Relaxed structures: P42/mnm TaO2(100) on I-42d CuGaSe2(103)

4 cells of TaO2(100) on 1 of CuGaSe2(103), with [001] along [010]; the film is strained by +1.5% and −2.0% in the plane and −0.1% along its normal. The learned potential PET-MAD placed the film on the substrate, for up to three pairs of terminations. DFT then relaxed up to 6 Å on each side of the interface, with the rest of the substrate held and the rest of the film rigid, and the same atoms of each slab alone.

The interface (16 Cu, 16 Ga, 40 O, 32 Se and 20 Ta atoms), relaxed in r2SCAN+rVV10:
124
Lattice="5.5943 0 0 -2.7971 10.0444 0 0 0 50.4" pbc="T T F"
Se -1.743 9.321 6.542
Se -1.509 5.571 7.181
Cu 2.649 0.664 7.253
Cu -0.469 7.651 7.649
Se 4.246 1.71 8.45
Ga -0.432 3.937 8.351
Ga 2.873 9.735 8.653
Se 1.408 7.808 9.083
Cu 3.032 5.923 9.296
Se 1.428 4.074 9.854
Cu 2.714 2.082 10.287
Se 1.384 0.133 10.666
Ga 0.028 8.256 11.012
Se -1.431 6.341 11.393
Ga 0 4.428 11.797
Se 4.196 2.483 12.17
Cu 0 0.574 12.566
Se 1.42 8.691 12.95
Cu 2.797 6.765 13.334
Se 1.399 4.856 13.731
Ga 2.797 2.911 14.103
Se 1.377 0.984 14.487
Ga 0 9.101 14.872
Se -1.399 7.157 15.244
Cu 0 5.248 15.64
Se 4.217 3.321 16.025
Cu 0 1.394 16.409
Se 1.399 9.53 16.805
Ga 2.797 7.585 17.178
Se 1.377 5.658 17.562
Ga 2.797 3.731 17.946
Se 1.399 1.786 18.319
Cu 0 9.921 18.715
Se -1.377 7.995 19.099
Cu 0 6.068 19.483
Se 4.196 4.159 19.88
Ga 0 2.214 20.252
Se 4.174 0.287 20.637
Ga 2.797 8.405 21.021
Se 1.399 6.46 21.393
Cu 2.797 4.551 21.789
Se 1.42 2.624 22.174
Cu 2.797 0.697 22.558
Se -1.399 8.832 22.954
Ga 0 6.888 23.327
Se 4.174 4.961 23.711
Ga 0 3.034 24.095
Se 4.196 1.089 24.468
Cu 2.797 9.225 24.864
Se 1.417 7.293 25.242
Cu 2.813 5.381 25.654
Se 1.402 3.471 26.047
Ga 2.812 1.52 26.395
Se -1.417 9.648 26.749
Ga 0.012 7.733 27.172
Se -1.406 5.788 27.584
Cu 0.007 3.903 27.949
Se 4.262 1.947 28.32
Cu 2.728 9.976 28.642
Se 1.318 8.141 29.109
Ga 2.636 6.192 29.4
Ga 2.51 2.242 29.928
Se 1.254 4.286 29.966
Se 1.595 0.035 30.401
O 3.023 6.473 31.329
O 0.16 6.983 31.714
O 2.984 2.313 31.806
O -0.024 2.281 31.869
Ta 1.436 1.243 32.647
Ta 1.599 6.235 32.76
Ta -1.309 6.41 32.871
Ta 4.272 1.48 33.018
O 0.08 0.12 33.604
O 2.852 0.141 33.632
O 3.039 5.02 33.625
O 0.087 5.141 33.636
O 1.532 2.655 34.134
O 1.523 7.674 34.076
O -1.311 7.824 34.129
O 4.33 2.694 34.386
Ta 0.238 3.86 35.243
Ta 0.188 8.868 35.206
Ta 2.818 8.862 35.229
Ta 2.813 3.853 35.254
O 4.295 0.033 36.217
O -1.277 4.999 36.209
O 1.521 5.083 36.227
O -1.298 10.031 36.18
O 0.077 7.526 36.616
O 2.935 7.524 36.624
O 0.09 2.533 36.688
O 2.938 2.501 36.671
Ta 1.512 1.357 37.685
Ta 4.309 1.357 37.685
Ta -1.285 6.38 37.685
Ta 1.512 6.38 37.685
O 0.111 0.267 38.778
O 2.908 0.267 38.778
O 0.111 5.289 38.778
O 2.908 5.289 38.778
O 1.514 2.729 39.15
O 4.311 2.729 39.15
O -1.283 7.752 39.15
O 1.514 7.752 39.15
Ta 0.116 3.886 40.143
Ta 2.913 3.886 40.143
Ta 0.116 8.908 40.143
Ta 2.913 8.908 40.143
O -1.286 4.999 41.256
O 1.511 4.999 41.256
O -1.286 10.021 41.256
O 1.512 10.021 41.256
O 0.11 2.628 41.757
O 2.907 2.628 41.757
O 0.11 7.65 41.757
O 2.907 7.65 41.757
Ta 1.511 1.376 42.543
Ta 4.308 1.376 42.543
Ta -1.286 6.399 42.543
Ta 1.511 6.399 42.543
O 0.112 1.034 43.841
O 2.909 1.034 43.841
O 0.112 6.056 43.841
O 2.909 6.056 43.841

The slab of I-42d CuGaSe2(103) alone (16 Cu, 16 Ga and 32 Se atoms), relaxed in r2SCAN+rVV10:
64
Lattice="5.5943 0 0 -2.7971 10.0444 0 0 0 38.4" pbc="T T F"
Se -1.743 9.321 7.013
Cu 2.649 0.664 7.723
Se -1.509 5.571 7.652
Cu -0.469 7.651 8.119
Ga -0.432 3.937 8.821
Se 4.246 1.71 8.92
Ga 2.873 9.735 9.124
Se 1.408 7.808 9.553
Cu 3.032 5.923 9.766
Se 1.428 4.074 10.324
Cu 2.714 2.082 10.757
Se 1.384 0.133 11.136
Ga 0.028 8.256 11.483
Se -1.431 6.341 11.863
Ga 0 4.428 12.268
Se 4.196 2.483 12.64
Cu 0 0.574 13.036
Se 1.42 8.691 13.421
Cu 2.797 6.765 13.805
Se 1.399 4.856 14.201
Ga 2.797 2.911 14.573
Se 1.377 0.984 14.958
Ga 0 9.101 15.342
Se -1.399 7.157 15.714
Cu 0 5.248 16.111
Se 4.217 3.321 16.495
Cu 0 1.394 16.879
Se 1.399 9.53 17.276
Ga 2.797 7.585 17.648
Se 1.377 5.658 18.032
Ga 2.797 3.731 18.417
Se 1.399 1.786 18.789
Cu 0 9.921 19.185
Se -1.377 7.995 19.57
Cu 0 6.068 19.954
Se 4.196 4.159 20.35
Ga 0 2.214 20.723
Se 4.174 0.287 21.107
Ga 2.797 8.405 21.491
Se 1.399 6.46 21.864
Cu 2.797 4.551 22.26
Se 1.42 2.624 22.644
Cu 2.797 0.697 23.029
Se -1.399 8.832 23.425
Ga 0 6.888 23.797
Se 4.174 4.961 24.181
Ga 0 3.034 24.566
Se 4.196 1.089 24.938
Cu 2.797 9.225 25.334
Se 1.413 7.306 25.731
Cu 2.797 5.377 26.132
Se 1.393 3.454 26.521
Ga 2.827 1.52 26.87
Se -1.45 9.671 27.258
Ga 0.019 7.812 27.675
Se -1.28 5.723 27.964
Cu 0.082 3.794 28.546
Se 4.209 1.875 28.817
Cu -2.634 10.003 29.338
Ga 2.439 6.019 29.354
Se 1.393 8.111 29.632
Ga 2.293 2.057 30.27
Se 1.378 4.278 30.526
Se 1.251 0.415 31.376

The strained slab of P42/mnm TaO2(100) alone (40 O and 20 Ta atoms), relaxed in r2SCAN+rVV10:
60
Lattice="5.5943 0 0 -2.7971 10.0444 0 0 0 25.6" pbc="T T F"
O 2.836 1.468 6.595
O 2.875 6.473 6.588
O 0.131 2.039 6.927
O 0.08 7.075 6.926
Ta 4.213 1.371 7.913
Ta 1.55 1.392 8.046
Ta -1.367 6.358 7.951
Ta 1.563 6.454 7.998
O 0.071 0.149 8.69
O 0.134 5.179 8.696
O 2.963 0.079 8.799
O 2.831 5.107 8.803
O 4.284 2.763 9.235
O 1.513 2.782 9.338
O -1.309 7.749 9.268
O 1.53 7.826 9.317
Ta 0.026 3.904 10.361
Ta 2.986 3.9 10.401
Ta 0.019 8.909 10.39
Ta 2.982 8.935 10.37
O 4.305 0.035 11.342
O 1.501 5.044 11.346
O 1.499 0.081 11.389
O -1.272 5.124 11.366
O 2.882 2.53 11.782
O 0.124 2.564 11.778
O 0.146 7.553 11.782
O 2.873 7.584 11.782
Ta 1.506 1.403 12.832
Ta 4.303 1.403 12.832
Ta -1.292 6.425 12.832
Ta 1.506 6.425 12.832
O 0.104 0.313 13.925
O 2.901 0.313 13.925
O 0.104 5.335 13.925
O 2.901 5.335 13.925
O 1.507 2.775 14.297
O 4.304 2.775 14.297
O -1.29 7.797 14.297
O 1.507 7.797 14.297
Ta 0.109 3.931 15.29
Ta 2.906 3.931 15.29
Ta 0.109 8.954 15.29
Ta 2.906 8.954 15.29
O 1.505 0.023 16.403
O 4.302 0.023 16.403
O -1.292 5.045 16.403
O 1.505 5.045 16.403
O 0.103 2.673 16.904
O 2.901 2.673 16.904
O 0.103 7.696 16.904
O 2.901 7.696 16.904
Ta 1.505 1.422 17.69
Ta 4.302 1.422 17.69
Ta -1.293 6.444 17.69
Ta 1.505 6.444 17.69
O 0.105 1.08 18.988
O 2.902 1.08 18.988
O 0.105 6.102 18.988
O 2.902 6.102 18.988

The interface (16 Cu, 16 Ga, 40 O, 32 Se and 20 Ta atoms), relaxed in r2SCAN+rVV10:
124
Lattice="5.5943 0 0 -2.7971 10.0444 0 0 0 50.4" pbc="T T F"
Se 4.053 0.865 6.513
Se 1.378 7.05 7.356
Ga 2.309 9.265 7.604
Se 1.384 3.21 8.265
Ga 2.435 5.297 8.521
Cu 2.961 1.285 8.568
Se -1.388 9.44 9.081
Cu 0.094 7.519 9.352
Se -1.287 5.599 9.926
Ga 0.019 3.526 10.221
Se 4.153 1.66 10.636
Ga 2.824 9.808 11.026
Se 1.391 7.875 11.372
Cu 2.785 5.951 11.76
Se 1.42 4.018 12.173
Cu 2.797 2.091 12.557
Se 1.399 0.182 12.953
Ga 0 8.282 13.326
Se -1.42 6.355 13.71
Ga 0 4.428 14.094
Se 4.196 2.483 14.467
Cu 0 0.574 14.863
Se 1.42 8.691 15.247
Cu 2.797 6.765 15.632
Se 1.399 4.856 16.028
Ga 2.797 2.911 16.4
Se 1.377 0.984 16.785
Ga 0 9.101 17.169
Se -1.399 7.157 17.541
Cu 0 5.248 17.938
Se 4.217 3.321 18.322
Cu 0 1.394 18.706
Se 1.399 9.53 19.102
Ga 2.797 7.585 19.475
Se 1.377 5.658 19.859
Ga 2.797 3.731 20.244
Se 1.399 1.786 20.616
Cu 0 9.921 21.012
Se -1.377 7.995 21.396
Cu 0 6.068 21.781
Se 4.196 4.159 22.177
Ga 0 2.214 22.549
Se 4.174 0.287 22.934
Ga 2.797 8.405 23.318
Se 1.399 6.46 23.691
Cu 2.797 4.551 24.087
Se 1.42 2.624 24.471
Cu 2.797 0.697 24.855
Se -1.399 8.832 25.252
Ga 0.029 6.891 25.679
Se 4.152 4.988 26.057
Ga 0.018 3.093 26.387
Se 4.226 1.131 26.686
Cu 2.638 9.163 27.052
Se 1.46 7.207 27.655
Cu 2.969 5.35 28.134
Se 1.391 3.516 28.361
Ga 2.73 1.527 28.525
Se -1.281 9.53 28.726
Ga -0.092 7.582 29.521
Cu -0.34 3.792 29.956
Se -1.526 5.844 30.212
Se 4.202 1.617 30.4
Cu -2.754 9.927 30.402
O 0.263 8.099 31.398
O 2.94 8.614 31.777
O 0.289 3.725 32.059
O 2.654 3.738 32.072
Ta 4.247 2.974 32.593
Ta -1.176 7.793 32.803
Ta 1.484 7.981 32.986
Ta 1.469 2.802 33.356
O -0.091 1.636 33.537
O 3.053 1.685 33.61
O 0.22 6.55 33.667
O 2.898 6.701 33.715
O -1.278 9.24 34.109
O 4.29 4.225 34.227
O 1.471 9.34 34.261
O 1.507 4.194 34.564
Ta 0.209 0.451 35.222
Ta 2.765 0.457 35.241
Ta 0 5.438 35.326
Ta 3.006 5.443 35.315
O 4.298 1.598 36.25
O -1.293 6.649 36.314
O 1.493 6.59 36.288
O 1.48 1.609 36.409
O 0.094 9.118 36.709
O 2.901 9.104 36.689
O 0.108 4.112 36.766
O 2.892 4.154 36.802
Ta 1.498 2.959 37.747
Ta 4.296 2.959 37.747
Ta -1.299 7.981 37.747
Ta 1.498 7.981 37.747
O 0.097 1.869 38.84
O 2.894 1.869 38.84
O 0.097 6.891 38.84
O 2.894 6.891 38.84
O 1.5 4.331 39.212
O 4.297 4.331 39.212
O -1.297 9.354 39.212
O 1.5 9.354 39.212
Ta 0.102 0.466 40.205
Ta 2.899 0.466 40.205
Ta 0.102 5.488 40.205
Ta 2.899 5.488 40.205
O 1.498 1.579 41.318
O 4.295 1.579 41.318
O -1.299 6.601 41.318
O 1.498 6.601 41.318
O 0.096 4.23 41.819
O 2.893 4.23 41.819
O 0.096 9.252 41.819
O 2.893 9.252 41.819
Ta 1.498 2.978 42.605
Ta 4.295 2.978 42.605
Ta -1.3 8.001 42.605
Ta 1.498 8.001 42.605
O 0.098 2.636 43.903
O 2.895 2.636 43.903
O 0.098 7.658 43.903
O 2.895 7.658 43.903

The slab of I-42d CuGaSe2(103) alone (16 Cu, 16 Ga and 32 Se atoms), relaxed in r2SCAN+rVV10:
64
Lattice="5.5943 0 0 -2.7971 10.0444 0 0 0 38.4" pbc="T T F"
Se 4.053 0.865 7.016
Se 1.378 7.05 7.86
Ga 2.309 9.265 8.107
Se 1.384 3.21 8.769
Ga 2.435 5.297 9.024
Cu 2.961 1.285 9.071
Se -1.388 9.44 9.584
Cu 0.094 7.519 9.855
Se -1.287 5.599 10.43
Ga 0.019 3.526 10.725
Se 4.153 1.66 11.139
Ga 2.824 9.808 11.529
Se 1.391 7.875 11.876
Cu 2.785 5.951 12.264
Se 1.42 4.018 12.676
Cu 2.797 2.091 13.061
Se 1.399 0.182 13.457
Ga 0 8.282 13.829
Se -1.42 6.355 14.214
Ga 0 4.428 14.598
Se 4.196 2.483 14.97
Cu 0 0.574 15.367
Se 1.42 8.691 15.751
Cu 2.797 6.765 16.135
Se 1.399 4.856 16.532
Ga 2.797 2.911 16.904
Se 1.377 0.984 17.288
Ga 0 9.101 17.673
Se -1.399 7.157 18.045
Cu 0 5.248 18.441
Se 4.217 3.321 18.826
Cu 0 1.394 19.21
Se 1.399 9.53 19.606
Ga 2.797 7.585 19.979
Se 1.377 5.658 20.363
Ga 2.797 3.731 20.747
Se 1.399 1.786 21.119
Cu 0 9.921 21.516
Se -1.377 7.995 21.9
Cu 0 6.068 22.284
Se 4.196 4.159 22.681
Ga 0 2.214 23.053
Se 4.174 0.287 23.437
Ga 2.797 8.405 23.822
Se 1.399 6.46 24.194
Cu 2.797 4.551 24.59
Se 1.42 2.624 24.975
Cu 2.797 0.697 25.359
Se -1.399 8.832 25.755
Ga 0.006 6.875 26.107
Se 4.166 4.97 26.531
Ga 0.032 3.059 26.911
Se 4.188 1.136 27.255
Cu 2.721 9.232 27.647
Se 1.429 7.238 28.056
Cu 3.033 5.391 28.631
Se 1.415 3.506 28.838
Ga 2.879 1.58 29.266
Se -1.338 9.602 29.478
Ga -0.43 7.371 29.558
Cu -0.465 3.652 30.275
Cu -0.146 0.616 30.655
Se -1.498 5.739 30.741
Se 3.852 1.991 31.384
